Relaxed structures from a DFT study of C substituting for Si at the coincidence interface of Si-terminated CoSi2(111) with Si-terminated 3C-SiC(111)

They can include metastable forms and reference structures, such as a clean host or a free molecule. Learned potentials proposed many of the starting structures, and made any amorphous part.

A slab (C53Co36Si123, net moment 1 μB), relaxed in r2SCAN with the first 53 atoms held:
212
Lattice="11.2757 0 0 -5.6379 9.765 0 0 0 33.52" pbc="T T F"
Si 0.004 0 13.895
Si 6.061 1.487 14.012
Si 0.769 2.977 14.017
Si 3.901 3.776 14.012
Si 6.963 4.503 14.012
Si -1.332 5.278 14.03
Si 1.738 5.97 14.03
Si -3.438 7.615 14.017
Si -0.395 8.283 14.03
Si 2.681 8.939 14.017
Si 2.999 0.852 14.07
Si 9.044 2.168 14.07
Si 4.882 6.745 14.07
C 9.593 0.386 14.632
C 1.181 1.268 14.632
C -0.994 3.494 14.591
C 2.13 4.197 14.561
C -3.062 5.826 14.561
C 3.115 7.154 14.591
C 6.151 8.112 14.632
C -2.11 8.883 14.591
C 0.944 9.508 14.561
C 4.352 2.074 14.696
C 7.309 2.729 14.696
C 5.264 4.963 14.696
C 0.004 6.51 14.671
Si 5.642 3.255 16.244
Si 0.004 0 16.348
Si -1.45 3.329 16.417
Si 2.08 3.745 16.365
Si -3.429 6.095 16.365
Si 3.485 6.842 16.417
Si -2.024 9.36 16.417
Si 1.361 9.69 16.365
Si 0.004 6.51 16.596
Co 0.56 2.131 16.913
Co 3.724 2.077 16.869
Co 7.621 2.183 16.869
Co 5.58 5.505 16.869
Co -4.067 8.218 16.913
Co 3.518 9.182 16.913
Co -1.726 5.23 17.536
Co 1.977 5.653 17.536
Co -0.24 8.648 17.536
Si 2.005 0.775 17.835
Si 9.608 1.346 17.835
Si 5.312 7.645 17.835
Si 5.624 1.184 17.851
Si 0.259 4.25 17.872
Si 3.857 4.306 17.851
Si 7.444 4.276 17.851
Si -2.081 7.419 17.872
Si 1.834 7.861 17.872
Si 3.037 0.752 6.504
Si 6.074 1.502 6.512
Si 9.109 2.252 6.503
Si 0.878 3.01 6.504
Si 3.914 3.759 6.513
Si 6.946 4.509 6.514
Si -1.298 5.26 6.5
Si 1.74 6.007 6.501
Si 4.777 6.758 6.506
Si -3.462 7.508 6.505
Si -0.429 8.264 6.5
Si 2.599 9.009 6.505
Si -5.638 9.764 6.504
C 9.538 0.496 7.092
C 1.301 1.254 7.091
C 4.338 2.002 7.103
C 7.377 2.754 7.103
C -0.861 3.506 7.087
C 2.179 4.26 7.102
C 5.214 5.01 7.108
C -3.026 5.757 7.105
C 0.007 6.51 7.09
C 3.041 7.257 7.092
C 6.081 8.011 7.093
C -2.161 8.764 7.091
C 0.868 9.514 7.103
Si 9.538 0.494 8.994
Si 1.3 1.259 8.994
Si 4.335 2.005 9.007
Si 7.377 2.75 9.007
Si -0.864 3.506 8.991
Si 2.174 4.265 9.006
Si 5.214 5.011 9.01
Si -3.023 5.756 9.007
Si 0.005 6.51 8.994
Si 3.04 7.258 8.995
Si 6.084 8.012 8.995
Si -2.161 8.765 8.994
Si 0.865 9.51 9.006
C 4.766 0.251 9.623
C 7.804 0.992 9.617
C -0.443 1.754 9.595
C 2.599 2.514 9.616
C 5.641 3.255 9.615
C 8.682 3.998 9.622
C 0.434 4.76 9.608
C 3.479 5.516 9.624
C 6.522 6.261 9.618
C -1.725 7.013 9.61
C 1.305 7.757 9.61
C 4.345 8.502 9.597
C -3.891 9.274 9.596
Si 4.756 0.255 11.525
Si 7.801 0.972 11.515
Si -0.453 1.754 11.487
Si 2.584 2.526 11.515
Si 5.642 3.255 11.508
Si 8.683 3.988 11.525
Si 0.426 4.761 11.507
Si 3.487 5.523 11.525
Si 6.54 6.268 11.516
Si -1.722 7.02 11.508
Si 1.308 7.75 11.508
Si 4.352 8.493 11.488
Si -3.887 9.284 11.487
C 0.004 0 12.04
C 3.018 0.794 12.146
C 6.059 1.5 12.123
C 9.085 2.214 12.146
C 0.829 3.007 12.113
C 3.913 3.772 12.123
C 6.954 4.494 12.123
C -1.302 5.266 12.13
C 1.734 6.001 12.13
C 4.822 6.758 12.146
C -3.442 7.547 12.114
C -0.42 8.263 12.131
C 2.625 8.977 12.113
Si 0.16 2.139 19.311
Si 3.756 2.138 19.3
Si 7.546 2.185 19.306
Si 5.614 5.444 19.305
Si -3.859 8.554 19.315
Si 3.705 8.832 19.316
Si 1.862 5.361 19.682
Si -1.943 5.457 19.684
Si 0.055 8.702 19.685
Co 1.943 0.959 20.079
Co 5.679 1.135 20.128
Co 9.472 1.204 20.085
Co -0.053 4.294 20.147
Co 3.78 4.28 20.125
Co 7.443 4.346 20.147
Co 5.502 7.602 20.084
Co -1.896 7.648 20.152
Co 1.936 7.579 20.15
Si 0 0 20.906
Si 7.591 0.063 20.936
Si 1.893 3.158 20.926
Si 3.808 0.038 20.998
Si 5.63 3.251 20.99
Si 9.327 3.278 21.014
Si 3.768 6.446 20.994
Si -0.004 6.506 21.002
Si 7.425 6.542 20.951
Si 1.883 1.058 22.428
Si 9.413 1.109 22.44
Si 5.603 7.601 22.438
Si 5.65 1.092 22.475
Si -0.014 4.329 22.481
Si 3.76 4.329 22.472
Si 7.496 4.344 22.505
Si -1.883 7.605 22.485
Si 1.891 7.594 22.481
Co 7.544 0.008 23.215
Co 1.873 3.236 23.197
Co -3.776 6.545 23.236
Co 5.634 9.763 23.202
Co 3.772 0.005 23.263
Co 5.618 3.244 23.282
Co -1.882 3.259 23.286
Co 0 6.501 23.252
Co 3.755 6.491 23.258
Si 0.001 2.162 24.034
Si 7.517 2.167 24.047
Si 1.873 5.418 24.046
Si 5.642 5.428 24.048
Si -3.764 8.705 24.037
Si 0.034 8.668 24.025
Si 3.757 8.665 24.028
Si 3.735 2.165 24.05
Si -1.892 5.441 24.057
Si 1.848 3.303 25.472
Si -1.831 9.739 25.51
Si 1.875 9.76 25.536
Si 5.573 9.761 25.475
Si -1.842 3.237 25.59
Si 5.572 3.231 25.593
Si 0 6.519 25.551
Si 3.743 6.508 25.555
Si -3.772 6.577 25.561
Co 0.076 2.123 26.323
Co 7.493 2.176 26.325
Co -1.906 5.445 26.338
Co 1.878 5.405 26.349
Co 5.64 5.425 26.324
Co -0.003 8.689 26.312
Co 3.761 8.679 26.326
Co 3.557 2.098 26.389
Co -3.796 8.889 26.376
C 2.396 0.784 26.703
Si 5.614 1.095 26.998
Si 9.36 1.097 26.968
Si 3.783 4.341 26.987
Si 7.503 4.348 26.958
Si -0.042 4.367 26.985
Si -1.9 7.612 27
Si 1.865 7.594 27.011
Si 5.65 7.575 26.972

A slab (C53Co36Si123, net moment 1 μB), relaxed in r2SCAN with the first 53 atoms held:
212
Lattice="11.2757 0 0 -5.6379 9.765 0 0 0 33.52" pbc="T T F"
Si 0.004 0 13.895
Si 6.061 1.487 14.012
Si 0.769 2.977 14.017
Si 3.901 3.776 14.012
Si 6.963 4.503 14.012
Si -1.332 5.278 14.03
Si 1.738 5.97 14.03
Si -3.438 7.615 14.017
Si -0.395 8.283 14.03
Si 2.681 8.939 14.017
Si 2.999 0.852 14.07
Si 9.044 2.168 14.07
Si 4.882 6.745 14.07
C 9.593 0.386 14.632
C 1.181 1.268 14.632
C -0.994 3.494 14.591
C 2.13 4.197 14.561
C -3.062 5.826 14.561
C 3.115 7.154 14.591
C 6.151 8.112 14.632
C -2.11 8.883 14.591
C 0.944 9.508 14.561
C 4.352 2.074 14.696
C 7.309 2.729 14.696
C 5.264 4.963 14.696
C 0.004 6.51 14.671
Si 5.642 3.255 16.244
Si 0.004 0 16.348
Si -1.45 3.329 16.417
Si 2.08 3.745 16.365
Si -3.429 6.095 16.365
Si 3.485 6.842 16.417
Si -2.024 9.36 16.417
Si 1.361 9.69 16.365
Si 0.004 6.51 16.596
Co 0.56 2.131 16.913
Co 3.724 2.077 16.869
Co 7.621 2.183 16.869
Co 5.58 5.505 16.869
Co -4.067 8.218 16.913
Co 3.518 9.182 16.913
Co -1.726 5.23 17.536
Co 1.977 5.653 17.536
Co -0.24 8.648 17.536
Si 2.005 0.775 17.835
Si 9.608 1.346 17.835
Si 5.312 7.645 17.835
Si 5.624 1.184 17.851
Si 0.259 4.25 17.872
Si 3.857 4.306 17.851
Si 7.444 4.276 17.851
Si -2.081 7.419 17.872
Si 1.834 7.861 17.872
Si 3.037 0.752 6.504
Si 6.075 1.502 6.512
Si 9.11 2.252 6.503
Si 0.878 3.01 6.503
Si 3.914 3.759 6.513
Si 6.946 4.509 6.514
Si -1.297 5.26 6.5
Si 1.74 6.007 6.501
Si 4.777 6.758 6.506
Si -3.461 7.508 6.505
Si -0.428 8.263 6.5
Si 2.599 9.009 6.505
Si -5.638 9.764 6.504
C 9.538 0.496 7.092
C 1.301 1.254 7.091
C 4.338 2.002 7.103
C 7.377 2.754 7.103
C -0.861 3.506 7.087
C 2.179 4.259 7.102
C 5.214 5.01 7.108
C -3.026 5.757 7.104
C 0.007 6.51 7.09
C 3.041 7.257 7.092
C 6.081 8.011 7.093
C -2.161 8.764 7.091
C 0.869 9.514 7.103
Si 9.539 0.494 8.994
Si 1.301 1.259 8.994
Si 4.335 2.005 9.007
Si 7.377 2.75 9.007
Si -0.864 3.506 8.991
Si 2.174 4.264 9.006
Si 5.214 5.011 9.01
Si -3.023 5.756 9.007
Si 0.005 6.51 8.994
Si 3.04 7.258 8.994
Si 6.085 8.012 8.995
Si -2.161 8.765 8.994
Si 0.865 9.51 9.006
C 4.766 0.251 9.623
C 7.804 0.992 9.617
C -0.443 1.754 9.595
C 2.599 2.514 9.616
C 5.641 3.255 9.615
C 8.683 3.998 9.622
C 0.434 4.76 9.608
C 3.479 5.516 9.624
C 6.523 6.261 9.618
C -1.725 7.013 9.61
C 1.305 7.757 9.61
C 4.345 8.502 9.597
C -3.89 9.274 9.596
Si 4.756 0.255 11.525
Si 7.802 0.972 11.515
Si -0.453 1.754 11.487
Si 2.584 2.526 11.515
Si 5.642 3.255 11.508
Si 8.683 3.988 11.525
Si 0.426 4.761 11.507
Si 3.487 5.522 11.525
Si 6.54 6.268 11.516
Si -1.722 7.02 11.508
Si 1.308 7.75 11.508
Si 4.352 8.493 11.488
Si -3.887 9.284 11.487
C 0.004 0 12.04
C 3.019 0.794 12.146
C 6.059 1.499 12.123
C 9.085 2.214 12.145
C 0.83 3.007 12.113
C 3.913 3.772 12.123
C 6.954 4.494 12.123
C -1.302 5.266 12.13
C 1.734 6.001 12.13
C 4.822 6.758 12.146
C -3.442 7.547 12.114
C -0.42 8.263 12.131
C 2.625 8.977 12.113
Si 0.166 2.129 19.306
Si 3.756 2.125 19.285
Si 7.551 2.173 19.29
Si 5.614 5.433 19.299
Si -3.857 8.544 19.313
Si 3.707 8.819 19.308
Si 1.886 5.338 19.679
Si -1.92 5.444 19.694
Si 0.047 8.677 19.685
Co 1.939 0.95 20.084
Co 5.684 1.112 20.12
Co 9.474 1.195 20.076
Co 3.793 4.255 20.143
Co 1.933 7.558 20.134
Co 5.506 7.592 20.076
Co -0.007 4.264 20.193
Co 7.439 4.328 20.155
Co -1.901 7.655 20.204
Si 7.607 0.037 20.917
Si 7.424 6.523 20.934
Si 5.622 9.744 20.898
Si 3.804 0.045 21.015
Si 1.91 3.138 20.951
Si 5.648 3.23 20.991
Si 9.335 3.272 20.996
Si 3.774 6.442 20.975
Si -0.002 6.486 21.003
Si 1.822 1.001 22.374
Si 5.722 1.063 22.408
Si 9.422 1.089 22.425
Si 3.778 4.316 22.439
Si 5.608 7.58 22.428
Si 0.044 4.287 22.524
Si 7.473 4.307 22.51
Si 1.907 7.574 22.465
Si -1.876 7.657 22.528
Co -3.762 6.52 23.214
Co 0.006 6.502 23.248
Co 3.763 6.458 23.242
Co 1.915 9.747 23.198
Co 5.628 9.739 23.203
Co 3.779 0.291 23.331
Co 2.057 3.09 23.297
Co 5.502 3.132 23.342
Co 9.395 3.253 23.253
C 3.797 2.256 23.395
Si -0.012 2.144 24.013
Si 7.549 2.147 24.03
Si -1.88 5.425 24.049
Si 1.88 5.402 24.028
Si 5.652 5.42 24.026
Si 3.769 8.643 24.026
Si -3.751 8.684 24.007
Si 0.024 8.677 24.017
Co 3.771 2.172 25.249
Si 9.403 3.233 25.549
Si 0.017 6.502 25.541
Si 3.764 6.508 25.537
Si 7.514 6.507 25.53
Si 1.91 9.74 25.515
Si 5.625 9.74 25.515
Si 1.806 3.288 25.582
Si 5.733 3.291 25.611
Si -1.866 9.676 25.582
Co 0.015 2.166 26.308
Co 7.522 2.163 26.325
Co -1.877 5.418 26.338
Co 1.875 5.392 26.326
Co 5.661 5.404 26.323
Co -3.733 8.672 26.297
Co -0.004 8.671 26.311
Co 3.767 8.663 26.326
Si 1.889 1.074 26.771
Si 5.652 1.07 26.788
Si 3.767 4.32 26.782
Si 9.411 1.067 26.986
Si -0.033 4.345 26.988
Si 7.565 4.345 26.992
Si -1.869 7.552 26.98
Si 1.885 7.579 26.992
Si 5.651 7.591 26.981

A slab (C53Co36Si123, net moment 1 μB), relaxed in r2SCAN with the first 53 atoms held:
212
Lattice="11.2757 0 0 -5.6379 9.765 0 0 0 33.52" pbc="T T F"
Si 0.004 0 13.895
Si 6.061 1.487 14.012
Si 0.769 2.977 14.017
Si 3.901 3.776 14.012
Si 6.963 4.503 14.012
Si -1.332 5.278 14.03
Si 1.738 5.97 14.03
Si -3.438 7.615 14.017
Si -0.395 8.283 14.03
Si 2.681 8.939 14.017
Si 2.999 0.852 14.07
Si 9.044 2.168 14.07
Si 4.882 6.745 14.07
C 9.593 0.386 14.632
C 1.181 1.268 14.632
C -0.994 3.494 14.591
C 2.13 4.197 14.561
C -3.062 5.826 14.561
C 3.115 7.154 14.591
C 6.151 8.112 14.632
C -2.11 8.883 14.591
C 0.944 9.508 14.561
C 4.352 2.074 14.696
C 7.309 2.729 14.696
C 5.264 4.963 14.696
C 0.004 6.51 14.671
Si 5.642 3.255 16.244
Si 0.004 0 16.348
Si -1.45 3.329 16.417
Si 2.08 3.745 16.365
Si -3.429 6.095 16.365
Si 3.485 6.842 16.417
Si -2.024 9.36 16.417
Si 1.361 9.69 16.365
Si 0.004 6.51 16.596
Co 0.56 2.131 16.913
Co 3.724 2.077 16.869
Co 7.621 2.183 16.869
Co 5.58 5.505 16.869
Co -4.067 8.218 16.913
Co 3.518 9.182 16.913
Co -1.726 5.23 17.536
Co 1.977 5.653 17.536
Co -0.24 8.648 17.536
Si 2.005 0.775 17.835
Si 9.608 1.346 17.835
Si 5.312 7.645 17.835
Si 5.624 1.184 17.851
Si 0.259 4.25 17.872
Si 3.857 4.306 17.851
Si 7.444 4.276 17.851
Si -2.081 7.419 17.872
Si 1.834 7.861 17.872
Si 3.037 0.752 6.504
Si 6.074 1.502 6.512
Si 9.109 2.252 6.503
Si 0.878 3.01 6.503
Si 3.914 3.759 6.513
Si 6.946 4.509 6.514
Si -1.298 5.259 6.5
Si 1.74 6.007 6.501
Si 4.776 6.758 6.506
Si -3.462 7.508 6.505
Si -0.429 8.263 6.5
Si 2.599 9.008 6.505
Si 5.637 9.764 6.504
C 9.538 0.496 7.092
C 1.301 1.254 7.091
C 4.338 2.002 7.103
C 7.377 2.754 7.103
C -0.861 3.506 7.087
C 2.179 4.259 7.102
C 5.214 5.01 7.108
C -3.026 5.757 7.104
C 0.006 6.509 7.09
C 3.041 7.257 7.092
C 6.08 8.011 7.093
C -2.161 8.763 7.091
C 0.868 9.513 7.103
Si 9.538 0.494 8.994
Si 1.3 1.259 8.994
Si 4.335 2.005 9.007
Si 7.377 2.749 9.007
Si -0.865 3.506 8.991
Si 2.174 4.264 9.006
Si 5.214 5.011 9.01
Si -3.023 5.755 9.007
Si 0.005 6.51 8.994
Si 3.04 7.258 8.995
Si 6.084 8.012 8.995
Si -2.161 8.764 8.994
Si 0.865 9.51 9.006
C 4.766 0.251 9.623
C 7.803 0.991 9.617
C -0.443 1.754 9.595
C 2.599 2.513 9.616
C 5.641 3.254 9.615
C 8.682 3.998 9.622
C 0.434 4.76 9.608
C 3.479 5.516 9.624
C 6.522 6.261 9.618
C -1.725 7.013 9.61
C 1.305 7.757 9.61
C 4.345 8.502 9.597
C -3.891 9.274 9.596
Si 4.756 0.255 11.525
Si 7.801 0.972 11.515
Si -0.454 1.753 11.487
Si 2.584 2.526 11.515
Si 5.642 3.255 11.508
Si 8.683 3.988 11.525
Si 0.425 4.76 11.507
Si 3.486 5.522 11.525
Si 6.54 6.268 11.516
Si -1.722 7.02 11.508
Si 1.308 7.75 11.508
Si 4.352 8.493 11.488
Si -3.887 9.284 11.487
C 0.004 0 12.04
C 3.019 0.794 12.146
C 6.059 1.499 12.123
C 9.085 2.214 12.145
C 0.83 3.007 12.113
C 3.913 3.772 12.123
C 6.954 4.494 12.123
C -1.302 5.266 12.13
C 1.734 6.001 12.13
C 4.822 6.758 12.146
C -3.442 7.547 12.114
C -0.421 8.264 12.131
C 2.624 8.977 12.113
Si 0.159 2.125 19.295
Si 3.756 2.12 19.289
Si 7.543 2.175 19.29
Si 5.586 5.432 19.3
Si -3.886 8.543 19.304
Si 3.699 8.819 19.307
Si 1.848 5.347 19.674
Si -2.023 5.471 19.681
Si 0.017 8.674 19.689
Co 1.943 0.945 20.09
Co 5.691 1.104 20.128
Co 9.476 1.199 20.077
Co -0.111 4.303 20.103
Co 3.76 4.253 20.137
Co 1.911 7.559 20.137
Co 5.484 7.592 20.078
Co 7.361 4.312 20.201
Co -1.949 7.689 20.24
Si 7.621 0.024 20.911
Si 1.829 3.168 20.879
Si 7.384 6.523 20.947
Si 5.63 9.75 20.901
Si 9.29 3.274 20.992
Si 3.755 6.43 20.976
Si -0.042 6.497 20.989
Si 3.804 0.084 21.073
Si 5.565 3.201 21.054
Si 5.804 1.002 22.394
Si 1.872 1.096 22.423
Si 9.444 1.073 22.427
Si 5.604 7.575 22.431
Si -0.095 4.346 22.452
Si 3.696 4.271 22.462
Si 7.406 4.271 22.531
Si 1.909 7.548 22.469
Si -1.89 7.665 22.544
Co 1.781 3.256 23.126
Co 3.779 6.427 23.235
Co -0.034 6.536 23.24
Co 7.499 6.499 23.235
Co -5.597 9.733 23.196
Co 1.953 9.716 23.201
Co 9.31 3.242 23.252
Co 3.857 0.476 23.431
Co 5.282 2.933 23.45
C 3.387 2.394 23.699
Si -0.051 2.151 23.98
Si 1.843 5.416 23.995
Si 5.625 5.356 24.039
Si 3.809 8.617 24.027
Si -3.723 8.701 24.017
Si 0.049 8.674 24.044
Si 7.52 2.104 24.062
Si -1.877 5.405 24.063
Si 1.882 3.225 25.398
Co 3.872 2.083 25.52
Si -1.832 3.197 25.55
Si 0.052 6.453 25.538
Si 3.812 6.454 25.531
Si -5.588 9.702 25.51
Si 1.969 9.688 25.528
Si -3.718 6.46 25.554
Si -1.784 9.605 25.639
Si 5.801 3.218 25.668
Co 0.084 2.12 26.264
Co 1.937 5.329 26.284
Co 5.705 5.342 26.315
Co -1.824 5.366 26.348
Co -3.676 8.63 26.292
Co 0.082 8.604 26.337
Co 3.833 8.613 26.325
Co 7.598 2.096 26.355
Si 1.992 1.083 26.738
Si 3.791 4.204 26.758
Si 5.713 1.009 26.861
Si 9.499 1.022 26.979
Si 0.052 4.279 26.957
Si 7.611 4.293 27.025
Si -1.815 7.505 27.013
Si 1.959 7.5 26.986
Si 5.708 7.535 26.984

A slab (C53Co36Si123, net moment 1 μB), relaxed in r2SCAN with the first 53 atoms held:
212
Lattice="11.2757 0 0 -5.6379 9.765 0 0 0 33.52" pbc="T T F"
Si 0.004 0 13.895
Si 6.061 1.487 14.012
Si 0.769 2.977 14.017
Si 3.901 3.776 14.012
Si 6.963 4.503 14.012
Si -1.332 5.278 14.03
Si 1.738 5.97 14.03
Si -3.438 7.615 14.017
Si -0.395 8.283 14.03
Si 2.681 8.939 14.017
Si 2.999 0.852 14.07
Si 9.044 2.168 14.07
Si 4.882 6.745 14.07
C 9.593 0.386 14.632
C 1.181 1.268 14.632
C -0.994 3.494 14.591
C 2.13 4.197 14.561
C -3.062 5.826 14.561
C 3.115 7.154 14.591
C 6.151 8.112 14.632
C -2.11 8.883 14.591
C 0.944 9.508 14.561
C 4.352 2.074 14.696
C 7.309 2.729 14.696
C 5.264 4.963 14.696
C 0.004 6.51 14.671
Si 5.642 3.255 16.244
Si 0.004 0 16.348
Si -1.45 3.329 16.417
Si 2.08 3.745 16.365
Si -3.429 6.095 16.365
Si 3.485 6.842 16.417
Si -2.024 9.36 16.417
Si 1.361 9.69 16.365
Si 0.004 6.51 16.596
Co 0.56 2.131 16.913
Co 3.724 2.077 16.869
Co 7.621 2.183 16.869
Co 5.58 5.505 16.869
Co -4.067 8.218 16.913
Co 3.518 9.182 16.913
Co -1.726 5.23 17.536
Co 1.977 5.653 17.536
Co -0.24 8.648 17.536
Si 2.005 0.775 17.835
Si 9.608 1.346 17.835
Si 5.312 7.645 17.835
Si 5.624 1.184 17.851
Si 0.259 4.25 17.872
Si 3.857 4.306 17.851
Si 7.444 4.276 17.851
Si -2.081 7.419 17.872
Si 1.834 7.861 17.872
Si 3.037 0.752 6.504
Si 6.074 1.502 6.512
Si 9.109 2.252 6.503
Si 0.878 3.01 6.503
Si 3.914 3.758 6.513
Si 6.946 4.509 6.514
Si -1.297 5.259 6.5
Si 1.74 6.007 6.501
Si 4.777 6.758 6.506
Si -3.462 7.508 6.505
Si -0.429 8.263 6.5
Si 2.599 9.008 6.505
Si -5.638 9.764 6.504
C 9.538 0.496 7.092
C 1.301 1.254 7.091
C 4.338 2.002 7.103
C 7.377 2.754 7.103
C -0.861 3.506 7.087
C 2.179 4.259 7.102
C 5.214 5.01 7.108
C -3.026 5.757 7.104
C 0.006 6.509 7.09
C 3.041 7.257 7.092
C 6.081 8.011 7.093
C -2.161 8.763 7.091
C 0.868 9.513 7.103
Si 9.538 0.494 8.994
Si 1.3 1.258 8.994
Si 4.335 2.005 9.007
Si 7.377 2.749 9.007
Si -0.864 3.506 8.991
Si 2.174 4.264 9.006
Si 5.214 5.011 9.01
Si -3.023 5.755 9.007
Si 0.005 6.51 8.994
Si 3.04 7.258 8.994
Si 6.084 8.011 8.995
Si -2.161 8.764 8.994
Si 0.865 9.51 9.006
C 4.766 0.251 9.623
C 7.804 0.991 9.617
C -0.443 1.754 9.595
C 2.599 2.514 9.616
C 5.641 3.254 9.615
C 8.682 3.998 9.622
C 0.434 4.76 9.608
C 3.479 5.516 9.624
C 6.522 6.26 9.618
C -1.725 7.013 9.61
C 1.305 7.757 9.61
C 4.345 8.502 9.596
C -3.891 9.274 9.596
Si 4.756 0.255 11.525
Si 7.801 0.972 11.515
Si -0.453 1.753 11.487
Si 2.584 2.526 11.515
Si 5.642 3.255 11.508
Si 8.683 3.988 11.525
Si 0.425 4.761 11.507
Si 3.487 5.522 11.525
Si 6.54 6.268 11.516
Si -1.722 7.02 11.508
Si 1.308 7.75 11.508
Si 4.352 8.493 11.488
Si -3.887 9.284 11.487
C 0.004 0 12.04
C 3.019 0.794 12.146
C 6.059 1.499 12.123
C 9.085 2.214 12.146
C 0.829 3.007 12.113
C 3.913 3.772 12.123
C 6.954 4.494 12.123
C -1.302 5.266 12.13
C 1.734 6.001 12.13
C 4.822 6.758 12.146
C -3.442 7.547 12.114
C -0.42 8.263 12.131
C 2.625 8.976 12.113
Si 0.168 2.137 19.307
Si 3.754 2.132 19.297
Si 7.55 2.179 19.298
Si 5.61 5.436 19.308
Si -3.853 8.555 19.321
Si 3.71 8.826 19.313
Si 1.872 5.354 19.683
Si -1.915 5.458 19.686
Si 0.058 8.698 19.683
Co 1.943 0.963 20.096
Co 5.681 1.13 20.122
Co 9.479 1.195 20.076
Co 3.77 4.264 20.145
Co 7.46 4.347 20.124
Co 1.94 7.571 20.144
Co 5.509 7.596 20.083
Co -0.029 4.284 20.17
Co -1.885 7.647 20.163
Si 7.591 0.055 20.925
Si 7.437 6.539 20.939
Si 5.639 9.752 20.913
Si 3.814 0.037 21.005
Si 1.896 3.151 20.972
Si 5.65 3.25 20.97
Si 9.33 3.271 20.992
Si 3.776 6.446 20.991
Si 0.008 6.505 21.012
Si 1.891 1.036 22.429
Si 9.396 1.089 22.408
Si 5.622 7.59 22.442
Si 5.664 1.101 22.464
Si -0.011 4.33 22.478
Si 3.768 4.318 22.462
Si 7.505 4.354 22.474
Si -1.859 7.617 22.503
Si 1.909 7.597 22.475
Co 7.542 0.003 23.204
Co -3.745 6.537 23.216
Co 5.631 9.747 23.215
Co 3.782 0.028 23.278
Co 1.851 3.207 23.345
Co 5.643 3.264 23.255
Co 9.372 3.26 23.257
Co 0.031 6.489 23.271
Co 3.765 6.476 23.257
Si -0.089 2.113 23.874
Si 3.804 2.186 24.002
Si 7.517 2.168 24.026
Si 1.916 5.412 24.014
Si 5.673 5.443 24.046
Si -3.749 8.697 24.047
Si 0.026 8.677 24.034
Si 3.767 8.661 24.015
Si -1.872 5.432 24.062
C 2.288 3.546 25.149
Si 7.521 0.002 25.511
Si 0.049 0.124 25.539
Si -3.699 6.554 25.525
Si 3.786 0.082 25.569
Si -1.742 3.243 25.563
Si 5.624 3.286 25.567
Si 0.074 6.501 25.565
Si 3.78 6.497 25.56
Co 0.816 2.655 25.861
Co 3.462 2.473 26.227
Co 7.552 2.217 26.305
Co 1.976 5.065 26.262
Co 5.721 5.475 26.342
Co 0.023 8.7 26.307
Co 3.82 8.699 26.297
Co -1.842 5.432 26.371
Co -3.741 8.731 26.351
Si 7.55 4.381 26.936
Si 5.689 7.609 26.929
Si 1.927 1.03 27.018
Si 9.259 1.011 26.99
Si 5.609 1.154 26.955
Si -0.039 4.432 27.047
Si 1.923 7.529 26.961
Si -1.865 7.613 26.968
Si 3.996 4.491 27.176
